Relaxed structures: Fm-3m Cu(111) on P21/c HfO2(10-1)

12 cells of Cu(111) on 2 of HfO2(10-1), with [10-1] along [010]; the film is strained by +2.4% and +2.2% in the plane and −1.5% along its normal. The learned potential PET-MAD placed the film on the substrate, for up to three pairs of terminations. DFT then relaxed up to 6 Å on each side of the interface, with the rest of the substrate held and the rest of the film rigid, and the same atoms of each slab alone.

The interface (Cu72Hf40O80), relaxed in r2SCAN+rVV10:
192
Lattice="5.1704 0 0 0 13.4022 0 0 0 44.8" pbc="T T F"
O 4.761 5.865 6.728
O 4.761 12.566 6.728
O 3.947 2.889 7.635
O 3.947 9.59 7.635
Hf 4.998 0.942 7.665
Hf 4.998 7.643 7.665
O 1.231 2.549 7.849
O 1.231 9.25 7.849
Hf 0.091 4.399 8.043
Hf 0.091 11.1 8.043
O 0.968 6.367 8.687
O 0.968 13.069 8.687
O 3.497 0.722 8.895
O 3.497 7.423 8.895
Hf 2.743 2.687 9.334
Hf 2.743 9.388 9.334
O 3.851 4.677 9.538
O 3.851 11.378 9.538
O 1.332 4.205 9.876
O 1.332 10.906 9.876
Hf 2.378 6.146 10.088
Hf 2.378 12.847 10.088
O 1.713 1.393 10.615
O 1.713 8.094 10.615
O 4.292 2.514 10.809
O 4.292 9.215 10.809
Hf 4.954 4.398 11.452
Hf 4.954 11.099 11.452
O 3.93 6.389 11.605
O 3.93 13.091 11.605
O 1.254 5.922 11.873
O 1.254 12.623 11.873
Hf 0.209 1.22 11.98
Hf 0.209 7.921 11.98
O 0.848 3.136 12.644
O 0.848 9.838 12.644
O 3.433 4.235 12.807
O 3.433 10.936 12.807
Hf 2.799 6.173 13.441
Hf 2.799 12.874 13.441
O 3.837 1.446 13.582
O 3.837 8.147 13.582
O 1.334 0.967 13.844
O 1.334 7.668 13.844
Hf 2.371 2.941 13.984
Hf 2.371 9.642 13.984
O 1.737 4.879 14.619
O 1.737 11.58 14.619
O 4.323 5.977 14.781
O 4.323 12.678 14.781
Hf 4.956 1.214 15.416
Hf 4.956 7.915 15.416
O 3.919 3.188 15.556
O 3.919 9.889 15.556
O 1.252 2.709 15.819
O 1.252 9.41 15.819
Hf 0.214 4.683 15.959
Hf 0.214 11.384 15.959
O 0.848 6.621 16.593
O 0.848 13.322 16.593
O 3.433 1.018 16.756
O 3.433 7.72 16.756
Hf 2.799 2.956 17.39
Hf 2.799 9.657 17.39
O 3.837 4.93 17.53
O 3.837 11.631 17.53
O 1.334 4.452 17.793
O 1.334 11.153 17.793
Hf 2.371 6.426 17.933
Hf 2.371 13.127 17.933
O 1.737 1.662 18.568
O 1.737 8.363 18.568
O 4.323 2.761 18.73
O 4.323 9.462 18.73
Hf 4.956 4.698 19.365
Hf 4.956 11.399 19.365
O 3.919 6.673 19.505
O 3.919 13.374 19.505
O 1.252 6.194 19.767
O 1.252 12.895 19.767
Hf 0.214 1.467 19.908
Hf 0.214 8.168 19.908
O 0.848 3.404 20.542
O 0.848 10.105 20.542
O 3.433 4.503 20.705
O 3.433 11.204 20.705
Hf 2.791 6.433 21.357
Hf 2.789 13.132 21.359
O 3.839 1.709 21.48
O 3.842 8.412 21.487
O 1.336 1.242 21.748
O 1.337 7.945 21.741
Hf 2.372 3.221 21.875
Hf 2.371 9.927 21.878
O 1.701 5.121 22.486
O 1.701 11.838 22.516
O 4.251 6.274 22.781
O 4.273 12.973 22.753
Hf 4.968 1.491 23.309
Hf 4.965 8.187 23.318
O 3.951 3.433 23.44
O 3.921 10.125 23.458
O 1.304 2.964 23.779
O 1.285 9.673 23.76
Hf 0.218 4.966 23.947
Hf 0.176 11.66 23.951
O 0.998 6.902 24.375
O 0.93 0.219 24.454
O 3.606 1.329 24.818
O 3.676 8.053 24.891
Hf 2.779 3.299 25.259
Hf 2.702 9.958 25.279
O 3.876 5.118 25.412
O 3.775 11.829 25.383
O 1.409 4.76 25.654
Hf 2.438 6.654 25.737
O 1.309 11.442 25.689
Hf 2.419 13.338 25.735
O 1.726 8.547 26.415
O 1.968 1.954 26.608
Cu 0.652 2.681 28.05
Cu 4.515 4.942 27.998
Cu 0.813 11.643 27.982
Cu 3.305 2.681 28.106
Cu 1.95 4.981 28.12
Cu 0.723 7.197 28.147
Cu 2.118 9.391 28.149
Cu 3.397 11.634 28.103
Cu 4.603 0.434 28.198
Cu 4.627 9.426 28.175
Cu 2.028 0.419 28.293
Cu 3.369 7.135 28.295
Cu 4.601 3.443 30.035
Cu 1.998 3.423 30.101
Cu 0.68 5.672 30.103
Cu 3.33 10.139 30.133
Cu 0.775 10.15 30.108
Cu 2.051 12.339 30.149
Cu 4.672 12.349 30.126
Cu 0.727 1.233 30.178
Cu 3.336 1.22 30.194
Cu 3.284 5.621 30.16
Cu 2.02 7.913 30.197
Cu 4.638 7.931 30.184
Cu 3.322 4.139 32.144
Cu 0.721 4.158 32.129
Cu 4.625 10.857 32.147
Cu 2.031 1.939 32.176
Cu 4.62 1.948 32.176
Cu 2.01 6.384 32.162
Cu 4.598 6.387 32.158
Cu 0.735 8.646 32.185
Cu 3.325 8.635 32.178
Cu 2.038 10.864 32.166
Cu 0.749 13.1 32.165
Cu 3.344 13.086 32.156
Cu 2.03 0.443 34.184
Cu 4.615 0.443 34.184
Cu 0.737 2.677 34.184
Cu 3.323 2.677 34.184
Cu 2.03 4.91 34.184
Cu 4.615 4.91 34.184
Cu 0.737 7.144 34.184
Cu 3.323 7.144 34.184
Cu 2.03 9.378 34.184
Cu 4.615 9.378 34.184
Cu 0.737 11.611 34.184
Cu 3.323 11.611 34.184
Cu 0.733 1.193 36.189
Cu 3.318 1.193 36.189
Cu 2.026 3.427 36.189
Cu 4.611 3.427 36.189
Cu 0.733 5.66 36.189
Cu 3.318 5.66 36.189
Cu 2.026 7.894 36.189
Cu 4.611 7.894 36.189
Cu 0.733 10.128 36.189
Cu 3.318 10.128 36.189
Cu 2.026 12.361 36.189
Cu 4.611 12.361 36.189
Cu 2.026 1.935 38.181
Cu 4.612 1.935 38.181
Cu 0.734 4.169 38.181
Cu 3.319 4.169 38.181
Cu 2.026 6.402 38.181
Cu 4.612 6.402 38.181
Cu 0.734 8.636 38.181
Cu 3.319 8.636 38.181
Cu 2.026 10.87 38.181
Cu 4.612 10.87 38.181
Cu 0.734 13.104 38.181
Cu 3.319 13.104 38.181

The strained slab of Fm-3m Cu(111) alone (Cu72), relaxed in r2SCAN+rVV10:
72
Lattice="5.1704 0 0 0 13.4022 0 0 0 23.04" pbc="T T F"
Cu 2.036 0.503 6.504
Cu 4.621 0.503 6.504
Cu 0.743 2.737 6.504
Cu 3.329 2.737 6.504
Cu 2.036 4.971 6.504
Cu 4.621 4.971 6.504
Cu 0.743 7.205 6.504
Cu 3.329 7.205 6.504
Cu 2.036 9.438 6.504
Cu 4.621 9.438 6.504
Cu 0.743 11.672 6.504
Cu 3.329 11.672 6.504
Cu 0.743 1.242 8.491
Cu 3.328 1.242 8.491
Cu 2.036 3.475 8.491
Cu 4.621 3.475 8.491
Cu 0.743 5.709 8.491
Cu 3.328 5.709 8.491
Cu 2.036 7.943 8.491
Cu 4.621 7.943 8.491
Cu 0.743 10.176 8.491
Cu 3.328 10.176 8.491
Cu 2.036 12.41 8.491
Cu 4.621 12.41 8.491
Cu 2.036 1.972 10.505
Cu 4.621 1.972 10.505
Cu 0.743 4.206 10.505
Cu 3.329 4.206 10.505
Cu 2.036 6.439 10.505
Cu 4.621 6.439 10.505
Cu 0.743 8.673 10.505
Cu 3.329 8.673 10.505
Cu 2.036 10.907 10.505
Cu 4.621 10.907 10.505
Cu 0.743 13.141 10.505
Cu 3.329 13.141 10.505
Cu 2.037 0.487 12.52
Cu 4.622 0.487 12.52
Cu 0.744 2.721 12.52
Cu 3.329 2.721 12.52
Cu 2.037 4.955 12.52
Cu 4.622 4.955 12.52
Cu 0.744 7.188 12.52
Cu 3.329 7.188 12.52
Cu 2.037 9.422 12.52
Cu 4.622 9.422 12.52
Cu 0.744 11.656 12.52
Cu 3.329 11.656 12.52
Cu 0.74 1.237 14.524
Cu 3.325 1.237 14.524
Cu 2.032 3.471 14.524
Cu 4.617 3.471 14.524
Cu 0.74 5.705 14.524
Cu 3.325 5.705 14.524
Cu 2.032 7.938 14.524
Cu 4.617 7.938 14.524
Cu 0.74 10.172 14.524
Cu 3.325 10.172 14.524
Cu 2.032 12.406 14.524
Cu 4.617 12.406 14.524
Cu 2.033 1.979 16.517
Cu 4.618 1.979 16.517
Cu 0.74 4.213 16.517
Cu 3.325 4.213 16.517
Cu 2.033 6.447 16.517
Cu 4.618 6.447 16.517
Cu 0.74 8.68 16.517
Cu 3.325 8.68 16.517
Cu 2.033 10.914 16.517
Cu 4.618 10.914 16.517
Cu 0.74 13.148 16.517
Cu 3.325 13.148 16.517
